Relaxed structures from a DFT study of Pd on Ir's site at the 1/2⟨110⟩ 60° dislocation in Ir (Fm-3m)

They can include metastable forms and reference structures, such as a clean host or a free molecule. Learned potentials proposed many of the starting structures, and made any amorphous part.

The defect in the dipole's cell (Ir629Pd), relaxed in PBEsol with the first 417 atoms held:
630
Lattice="41.2196 0 -0.6772 1.2199 26.5685 0.7014 0 0 8.1259" pbc="T T T"
Ir 29.19 1.041 -0.292
Ir 24.336 1.26 -0.314
Ir 30.854 3.17 -0.224
Ir 26.027 3.374 -0.24
Ir 32.51 5.323 -0.163
Ir 27.737 5.492 -0.171
Ir 22.82 5.698 -0.175
Ir 37.247 5.254 -0.142
Ir 34.148 7.5 -0.118
Ir 38.822 7.468 -0.115
Ir 29.502 7.641 -0.119
Ir 24.94 7.872 -0.109
Ir 20.484 8.04 -0.073
Ir 35.735 9.694 -0.085
Ir 40.367 9.702 -0.11
Ir 31.114 9.81 -0.072
Ir 26.536 10.019 -0.053
Ir 16.011 7.983 0.024
Ir 21.998 10.23 -0.01
Ir 32.693 11.983 -0.032
Ir 28.119 12.183 -0.007
Ir 23.564 12.403 0.025
Ir 29.71 14.351 0.036
Ir 17.475 10.246 0.074
Ir 19.005 12.484 0.07
Ir 25.146 14.57 0.064
Ir 15.953 14.682 0.139
Ir 20.551 14.695 0.09
Ir 31.289 16.51 0.081
Ir 26.728 16.74 0.107
Ir 22.118 16.889 0.12
Ir 12.946 10.178 0.213
Ir 14.444 12.432 0.158
Ir 11.351 14.57 0.23
Ir 28.342 18.902 0.157
Ir 23.715 19.074 0.159
Ir 30.177 21.048 0.21
Ir 25.382 21.24 0.206
Ir 11.497 7.925 0.259
Ir 9.859 12.287 0.304
Ir 31.897 23.159 0.285
Ir 27.056 23.379 0.269
Ir 28.732 25.497 0.338
Ir 23.893 25.694 0.313
Ir 8.376 9.992 0.387
Ir 2.274 7.549 0.544
Ir 6.922 7.704 0.468
Ir 3.773 9.811 0.503
Ir 0.762 5.301 0.563
Ir 5.506 5.436 0.586
Ir 8.803 3.365 0.669
Ir 10.305 5.602 0.677
Ir 12.145 1.304 0.775
Ir 17.028 1.386 0.948
Ir 13.699 3.519 0.879
Ir 21.9 1.357 1.022
Ir 18.641 3.585 1.041
Ir 31.609 0.943 1.074
Ir 26.766 1.15 1.052
Ir 33.252 3.097 1.143
Ir 28.447 3.265 1.122
Ir 23.597 3.489 1.104
Ir 15.245 5.711 1.092
Ir 34.88 5.274 1.2
Ir 39.614 5.263 1.228
Ir 30.131 5.398 1.186
Ir 25.317 5.599 1.183
Ir 20.22 5.746 1.175
Ir 36.484 7.469 1.239
Ir 41.159 7.496 1.235
Ir 31.819 7.558 1.235
Ir 27.206 7.746 1.238
Ir 18.258 8.008 1.315
Ir 22.705 7.995 1.259
Ir 33.421 9.737 1.276
Ir 38.051 9.682 1.26
Ir 28.818 9.905 1.289
Ir 24.265 10.141 1.319
Ir 34.992 11.925 1.309
Ir 30.401 12.073 1.334
Ir 19.733 10.259 1.379
Ir 25.842 12.299 1.363
Ir 21.284 12.469 1.398
Ir 31.987 14.239 1.375
Ir 27.432 14.466 1.405
Ir 22.851 14.649 1.43
Ir 13.752 7.978 1.495
Ir 15.216 10.219 1.49
Ir 16.726 12.467 1.462
Ir 13.652 14.636 1.533
Ir 18.251 14.704 1.465
Ir 29.015 16.632 1.451
Ir 24.428 16.827 1.468
Ir 15.171 16.891 1.512
Ir 19.802 16.921 1.481
Ir 30.62 18.785 1.506
Ir 26.037 19 1.513
Ir 16.707 19.131 1.51
Ir 21.382 19.122 1.511
Ir 13.537 21.285 1.504
Ir 18.272 21.353 1.531
Ir 15.081 23.522 1.514
Ir 11.82 25.629 1.454
Ir 12.154 12.372 1.579
Ir 27.77 21.151 1.564
Ir 23.007 21.306 1.554
Ir 29.471 23.274 1.63
Ir 24.653 23.467 1.613
Ir 19.867 23.557 1.579
Ir 16.652 25.742 1.564
Ir 21.483 25.749 1.647
Ir 9.222 7.81 1.74
Ir 10.664 10.097 1.656
Ir 31.159 25.386 1.703
Ir 26.309 25.604 1.682
Ir 6.079 9.893 1.807
Ir 3.131 5.362 1.928
Ir 4.603 7.618 1.871
Ir 1.461 9.747 1.895
Ir 7.892 5.521 1.958
Ir 9.719 1.218 2.072
Ir 11.224 3.461 2.081
Ir 14.583 1.353 2.225
Ir 19.468 1.397 2.347
Ir 16.165 3.555 2.34
Ir 12.782 5.647 2.277
Ir 29.19 1.041 2.416
Ir 24.336 1.26 2.395
Ir 21.138 3.581 2.435
Ir 30.854 3.17 2.485
Ir 26.027 3.374 2.469
Ir 32.51 5.323 2.546
Ir 27.737 5.492 2.538
Ir 17.706 5.741 2.507
Ir 22.82 5.698 2.534
Ir 37.247 5.254 2.567
Ir 34.148 7.5 2.59
Ir 38.822 7.468 2.594
Ir 29.502 7.641 2.589
Ir 24.94 7.872 2.6
Ir 20.484 8.04 2.636
Ir 35.735 9.694 2.624
Ir 40.367 9.702 2.598
Ir 31.114 9.81 2.636
Ir 16.011 7.983 2.732
Ir 26.536 10.019 2.656
Ir 21.998 10.23 2.698
Ir 32.693 11.983 2.677
Ir 28.119 12.183 2.702
Ir 23.564 12.403 2.733
Ir 29.71 14.351 2.745
Ir 17.475 10.246 2.783
Ir 19.005 12.484 2.778
Ir 25.146 14.57 2.772
Ir 15.953 14.682 2.848
Ir 20.551 14.695 2.799
Ir 31.289 16.51 2.79
Ir 26.728 16.74 2.816
Ir 17.486 16.921 2.847
Ir 22.118 16.889 2.828
Ir 12.688 23.464 2.837
Ir 12.946 10.178 2.922
Ir 14.444 12.432 2.867
Ir 11.351 14.57 2.938
Ir 12.857 16.839 2.896
Ir 28.342 18.902 2.866
Ir 14.371 19.093 2.871
Ir 19.045 19.142 2.863
Ir 23.715 19.074 2.867
Ir 30.177 21.048 2.919
Ir 25.382 21.24 2.915
Ir 15.905 21.333 2.87
Ir 20.639 21.343 2.898
Ir 17.475 23.554 2.904
Ir 14.233 25.7 2.857
Ir 11.497 7.925 2.968
Ir 9.859 12.287 3.013
Ir 31.897 23.159 2.993
Ir 27.056 23.379 2.977
Ir 22.258 23.529 2.953
Ir 28.732 25.497 3.046
Ir 23.893 25.694 3.022
Ir 19.07 25.762 2.969
Ir 8.376 9.992 3.096
Ir 6.922 7.704 3.177
Ir 3.773 9.811 3.212
Ir 0.762 5.301 3.272
Ir 5.506 5.436 3.295
Ir 2.274 7.549 3.253
Ir 8.803 3.365 3.377
Ir 10.305 5.602 3.386
Ir 12.145 1.304 3.484
Ir 13.699 3.519 3.587
Ir 17.028 1.386 3.657
Ir 21.9 1.357 3.731
Ir 18.641 3.585 3.749
Ir 31.609 0.943 3.783
Ir 26.766 1.15 3.761
Ir 28.447 3.265 3.831
Ir 23.597 3.489 3.813
Ir 15.245 5.711 3.801
Ir 33.252 3.097 3.852
Ir 34.88 5.274 3.908
Ir 39.614 5.263 3.937
Ir 30.131 5.398 3.894
Ir 25.317 5.599 3.892
Ir 20.22 5.746 3.883
Ir 36.484 7.469 3.947
Ir 41.159 7.496 3.944
Ir 31.819 7.558 3.943
Ir 27.206 7.746 3.947
Ir 18.258 8.008 4.023
Ir 22.705 7.995 3.968
Ir 33.421 9.737 3.985
Ir 38.051 9.682 3.968
Ir 28.818 9.905 3.998
Ir 24.265 10.141 4.028
Ir 34.992 11.925 4.018
Ir 30.401 12.073 4.043
Ir 19.733 10.259 4.088
Ir 25.842 12.299 4.071
Ir 21.284 12.469 4.106
Ir 31.987 14.239 4.084
Ir 27.432 14.466 4.114
Ir 22.851 14.649 4.139
Ir 13.752 7.978 4.203
Ir 15.216 10.219 4.199
Ir 16.726 12.467 4.17
Ir 13.652 14.636 4.241
Ir 18.251 14.704 4.174
Ir 29.015 16.632 4.16
Ir 24.428 16.827 4.177
Ir 15.171 16.891 4.221
Ir 19.802 16.921 4.19
Ir 30.62 18.785 4.215
Ir 26.037 19 4.222
Ir 16.707 19.132 4.218
Ir 21.382 19.122 4.219
Ir 13.537 21.285 4.213
Ir 18.272 21.353 4.239
Ir 15.081 23.522 4.222
Ir 11.82 25.629 4.163
Ir 12.154 12.372 4.288
Ir 27.77 21.151 4.273
Ir 23.007 21.306 4.263
Ir 29.471 23.274 4.339
Ir 24.653 23.467 4.322
Ir 19.867 23.557 4.287
Ir 16.652 25.742 4.273
Ir 9.222 7.81 4.449
Ir 10.664 10.097 4.365
Ir 31.159 25.386 4.411
Ir 26.309 25.604 4.39
Ir 21.483 25.749 4.355
Ir 6.079 9.893 4.516
Ir 3.131 5.362 4.637
Ir 4.603 7.618 4.579
Ir 1.461 9.747 4.604
Ir 7.892 5.521 4.667
Ir 9.719 1.218 4.78
Ir 11.224 3.461 4.79
Ir 14.583 1.353 4.933
Ir 16.165 3.555 5.048
Ir 12.782 5.647 4.985
Ir 29.19 1.041 5.125
Ir 24.336 1.26 5.103
Ir 19.468 1.397 5.056
Ir 21.138 3.581 5.144
Ir 30.854 3.17 5.194
Ir 26.027 3.374 5.178
Ir 27.737 5.492 5.246
Ir 17.706 5.741 5.216
Ir 22.82 5.698 5.243
Ir 32.51 5.323 5.254
Ir 37.247 5.254 5.275
Ir 34.148 7.5 5.299
Ir 38.822 7.468 5.302
Ir 29.502 7.641 5.298
Ir 24.94 7.872 5.308
Ir 20.484 8.04 5.344
Ir 35.735 9.694 5.333
Ir 40.367 9.702 5.307
Ir 31.114 9.81 5.345
Ir 16.011 7.983 5.441
Ir 26.536 10.019 5.365
Ir 21.998 10.23 5.407
Ir 32.693 11.983 5.385
Ir 28.119 12.183 5.411
Ir 23.564 12.403 5.442
Ir 17.475 10.246 5.492
Ir 19.005 12.484 5.487
Ir 29.71 14.351 5.454
Ir 25.146 14.57 5.481
Ir 20.551 14.695 5.508
Ir 31.289 16.51 5.499
Ir 26.728 16.74 5.525
Ir 22.118 16.889 5.537
Ir 12.688 23.464 5.546
Ir 12.946 10.178 5.63
Ir 14.444 12.432 5.576
Ir 11.351 14.57 5.647
Ir 15.953 14.682 5.556
Ir 12.857 16.839 5.605
Ir 17.486 16.921 5.556
Ir 28.342 18.902 5.574
Ir 14.371 19.093 5.58
Ir 19.045 19.142 5.572
Ir 23.715 19.074 5.576
Ir 30.177 21.048 5.628
Ir 25.382 21.24 5.623
Ir 15.905 21.333 5.579
Ir 20.639 21.343 5.607
Ir 17.475 23.554 5.613
Ir 14.233 25.7 5.565
Ir 11.497 7.925 5.676
Ir 9.859 12.287 5.722
Ir 31.897 23.159 5.702
Ir 27.056 23.379 5.686
Ir 22.258 23.529 5.662
Ir 23.893 25.694 5.73
Ir 19.07 25.762 5.678
Ir 8.376 9.992 5.804
Ir 28.732 25.497 5.755
Ir 6.922 7.704 5.885
Ir 3.773 9.811 5.921
Ir 0.762 5.301 5.981
Ir 5.506 5.436 6.003
Ir 2.274 7.549 5.961
Ir 8.803 3.365 6.086
Ir 10.305 5.602 6.094
Ir 12.145 1.304 6.192
Ir 13.699 3.519 6.296
Ir 17.028 1.386 6.366
Ir 21.9 1.357 6.439
Ir 31.609 0.943 6.492
Ir 26.766 1.15 6.47
Ir 28.447 3.265 6.539
Ir 23.597 3.489 6.521
Ir 18.641 3.585 6.458
Ir 15.245 5.711 6.509
Ir 33.252 3.097 6.561
Ir 34.88 5.274 6.617
Ir 39.614 5.263 6.645
Ir 30.131 5.398 6.603
Ir 25.317 5.599 6.6
Ir 20.22 5.746 6.592
Ir 36.484 7.469 6.656
Ir 41.159 7.496 6.652
Ir 31.819 7.558 6.652
Ir 27.206 7.746 6.655
Ir 18.258 8.008 6.732
Ir 22.705 7.995 6.677
Ir 33.421 9.737 6.694
Ir 38.051 9.682 6.677
Ir 28.818 9.905 6.707
Ir 24.265 10.141 6.737
Ir 34.992 11.925 6.726
Ir 19.733 10.259 6.796
Ir 30.401 12.073 6.752
Ir 25.842 12.299 6.78
Ir 21.284 12.469 6.815
Ir 31.987 14.239 6.792
Ir 27.432 14.466 6.823
Ir 22.851 14.649 6.848
Ir 13.752 7.978 6.912
Ir 15.216 10.219 6.908
Ir 16.726 12.467 6.879
Ir 18.251 14.704 6.882
Ir 29.015 16.632 6.869
Ir 24.428 16.827 6.886
Ir 15.171 16.891 6.929
Ir 19.802 16.921 6.899
Ir 30.62 18.785 6.923
Ir 26.037 19 6.931
Ir 16.707 19.132 6.927
Ir 21.382 19.122 6.928
Ir 13.537 21.285 6.922
Ir 18.272 21.353 6.948
Ir 15.081 23.522 6.931
Ir 11.82 25.629 6.871
Ir 12.154 12.372 6.997
Ir 13.652 14.636 6.95
Ir 27.77 21.151 6.981
Ir 23.007 21.306 6.971
Ir 29.471 23.274 7.048
Ir 24.653 23.467 7.03
Ir 19.867 23.557 6.996
Ir 16.652 25.742 6.982
Ir 10.664 10.097 7.074
Ir 31.159 25.386 7.12
Ir 26.309 25.604 7.099
Ir 21.483 25.749 7.064
Ir 9.222 7.81 7.158
Ir 6.079 9.893 7.224
Ir 3.131 5.362 7.346
Ir 4.603 7.618 7.288
Ir 1.461 9.747 7.313
Ir 7.892 5.521 7.376
Ir 9.719 1.218 7.489
Ir 11.224 3.461 7.498
Ir 14.583 1.353 7.642
Ir 12.782 5.647 7.694
Ir 19.468 1.397 7.765
Ir 16.165 3.555 7.757
Ir 21.138 3.581 7.852
Ir 17.706 5.741 7.925
Ir 12.857 16.839 8.313
Ir 17.486 16.921 8.265
Ir 14.371 19.093 8.289
Ir 19.045 19.142 8.28
Ir 15.905 21.333 8.287
Ir 20.639 21.343 8.316
Ir 12.688 23.464 8.254
Ir 17.475 23.554 8.321
Ir 14.233 25.7 8.274
Ir 22.258 23.529 8.371
Ir 19.07 25.762 8.387
Ir 34.018 0.876 -0.263
Ir 38.844 0.856 -0.197
Ir 35.642 3.058 -0.195
Ir 40.431 3.062 -0.126
Ir 37.291 11.9 -0.065
Ir 38.825 14.133 -0.057
Ir 40.339 16.375 -0.081
Ir 41.8 18.603 -0.071
Ir 34.265 14.157 0.002
Ir 35.821 16.352 0.026
Ir 37.306 18.579 0.086
Ir 32.864 18.651 0.138
Ir 35.198 20.874 0.211
Ir 40.187 20.875 0.231
Ir 36.816 23.018 0.332
Ir 5.27 12.091 0.445
Ir 6.76 14.386 0.358
Ir 3.663 16.48 0.439
Ir 41.73 23.082 0.433
Ir 38.453 25.217 0.416
Ir 33.592 25.282 0.363
Ir 2.173 14.213 0.509
Ir 2.462 0.944 0.616
Ir 3.995 3.188 0.611
Ir 0.671 11.952 0.551
Ir 7.293 1.124 0.683
Ir 36.428 0.851 1.114
Ir 38.034 3.05 1.185
Ir 41.104 14.157 1.249
Ir 39.59 11.913 1.264
Ir 36.546 14.122 1.332
Ir 38.082 16.352 1.334
Ir 2.132 25.254 1.298
Ir 33.556 16.403 1.412
Ir 39.546 18.616 1.388
Ir 5.495 23.213 1.421
Ir 6.996 25.457 1.395
Ir 35.086 18.573 1.472
Ir 12.037 19.034 1.535
Ir 4.054 20.958 1.482
Ir 8.803 21.143 1.497
Ir 10.295 23.389 1.465
Ir 9.054 14.485 1.645
Ir 10.546 16.769 1.583
Ir 7.396 18.871 1.619
Ir 32.629 20.939 1.566
Ir 37.756 20.86 1.575
Ir 7.565 12.187 1.733
Ir 5.95 16.582 1.703
Ir 39.298 23.042 1.723
Ir 34.335 23.051 1.656
Ir 36.021 25.222 1.74
Ir 4.466 14.291 1.788
Ir 2.825 18.666 1.823
Ir 40.899 25.239 1.825
Ir 0.053 0.875 1.918
Ir 1.601 3.115 1.939
Ir 2.972 12.012 1.857
Ir 1.384 16.405 1.884
Ir 4.873 1.03 2.006
Ir 6.398 3.274 1.993
Ir 34.018 0.875 2.446
Ir 1.46 20.948 2.376
Ir 38.851 0.848 2.512
Ir 35.643 3.057 2.514
Ir 40.43 3.063 2.582
Ir 37.292 11.902 2.644
Ir 40.34 16.378 2.63
Ir 41.808 18.639 2.629
Ir 38.824 14.131 2.652
Ir 34.265 14.157 2.711
Ir 35.822 16.351 2.734
Ir 3.067 23.083 2.725
Ir 4.558 25.349 2.715
Ir 37.309 18.577 2.792
Ir 32.864 18.651 2.847
Ir 7.896 23.306 2.797
Ir 9.41 25.546 2.779
Ir 9.711 18.961 2.921
Ir 35.237 20.876 2.92
Ir 40.225 20.878 2.944
Ir 6.428 21.057 2.854
Ir 11.175 21.22 2.857
Ir 8.243 16.682 2.99
Ir 36.826 23.027 3.041
Ir 6.76 14.384 3.067
Ir 3.664 16.483 3.143
Ir 5.095 18.771 3.051
Ir 41.758 23.071 3.139
Ir 38.455 25.221 3.123
Ir 33.59 25.283 3.071
Ir 5.27 12.089 3.153
Ir 2.172 14.213 3.219
Ir 2.462 0.942 3.325
Ir 3.995 3.189 3.321
Ir 0.671 11.952 3.26
Ir 7.292 1.123 3.391
Ir 36.429 0.849 3.824
Ir 38.034 3.05 3.893
Ir 39.59 11.913 3.972
Ir 36.545 14.123 4.041
Ir 41.104 14.157 3.959
Ir 38.082 16.353 4.043
Ir 2.138 25.257 4.009
Ir 33.556 16.403 4.121
Ir 39.548 18.618 4.094
Ir 5.489 23.211 4.127
Ir 6.992 25.455 4.104
Ir 35.086 18.574 4.18
Ir 12.037 19.035 4.243
Ir 4.034 20.957 4.188
Ir 8.799 21.143 4.205
Ir 10.297 23.389 4.173
Ir 10.546 16.769 4.292
Ir 7.397 18.87 4.326
Ir 32.629 20.939 4.271
Ir 37.74 20.86 4.279
Ir 7.565 12.188 4.442
Ir 9.054 14.485 4.353
Ir 5.95 16.58 4.41
Ir 39.29 23.045 4.425
Ir 34.335 23.054 4.361
Ir 36.022 25.222 4.449
Ir 4.466 14.292 4.497
Ir 2.828 18.65 4.545
Ir 40.896 25.239 4.537
Ir 0.052 0.874 4.626
Ir 1.601 3.115 4.649
Ir 2.972 12.011 4.565
Ir 1.382 16.409 4.587
Ir 4.871 1.029 4.713
Ir 6.397 3.273 4.702
Ir 1.439 20.923 5.053
Ir 34.018 0.875 5.154
Ir 38.844 0.858 5.218
Ir 35.642 3.058 5.223
Ir 40.431 3.063 5.291
Ir 40.339 16.375 5.337
Ir 37.292 11.901 5.352
Ir 38.823 14.132 5.361
Ir 34.265 14.157 5.419
Ir 35.822 16.352 5.443
Ir 41.798 18.636 5.354
Ir 3.045 23.065 5.449
Ir 4.552 25.344 5.422
Ir 37.307 18.578 5.5
Ir 7.897 23.306 5.504
Ir 9.41 25.546 5.488
Ir 32.864 18.651 5.556
Ir 9.711 18.96 5.629
Ir 35.199 20.876 5.632
Ir 40.168 20.877 5.645
Ir 6.425 21.056 5.561
Ir 11.173 21.22 5.565
Ir 8.243 16.682 5.699
Ir 6.76 14.386 5.775
Ir 5.101 18.766 5.757
Ir 36.816 23.019 5.75
Ir 41.728 23.08 5.835
Ir 38.452 25.217 5.834
Ir 33.591 25.283 5.779
Ir 5.27 12.092 5.862
Ir 2.172 14.211 5.928
Ir 3.664 16.478 5.852
Ir 2.461 0.942 6.033
Ir 3.995 3.188 6.029
Ir 0.671 11.952 5.968
Ir 7.292 1.123 6.1
Ir 36.429 0.848 6.532
Ir 38.035 3.048 6.602
Ir 39.59 11.913 6.681
Ir 36.545 14.122 6.75
Ir 41.104 14.156 6.666
Ir 2.134 25.248 6.719
Ir 33.556 16.403 6.829
Ir 38.081 16.353 6.751
Ir 39.546 18.623 6.807
Ir 5.494 23.214 6.834
Ir 6.996 25.456 6.812
Ir 35.087 18.573 6.889
Ir 4.078 20.95 6.898
Ir 8.803 21.143 6.912
Ir 10.296 23.389 6.881
Ir 10.546 16.769 7
Ir 7.398 18.871 7.036
Ir 12.037 19.035 6.952
Ir 32.64 20.942 6.982
Ir 37.758 20.86 6.991
Ir 9.054 14.484 7.062
Ir 5.951 16.582 7.121
Ir 39.317 23.043 7.139
Ir 34.338 23.056 7.072
Ir 7.565 12.188 7.151
Ir 4.467 14.29 7.205
Ir 2.843 18.63 7.232
Ir 36.021 25.222 7.158
Ir 40.902 25.242 7.243
Ir 0.05 0.874 7.334
Ir 2.972 12.012 7.274
Ir 1.382 16.415 7.297
Ir 4.87 1.027 7.422
Ir 1.601 3.115 7.357
Ir 6.399 3.275 7.41
Pd 1.49 20.929 7.79
Ir 4.56 25.35 8.132
Ir 3.098 23.101 8.151
Ir 7.897 23.306 8.214
Ir 9.411 25.547 8.197
Ir 9.711 18.96 8.339
Ir 6.434 21.057 8.273
Ir 11.173 21.22 8.274
Ir 8.243 16.682 8.407
Ir 5.096 18.777 8.468
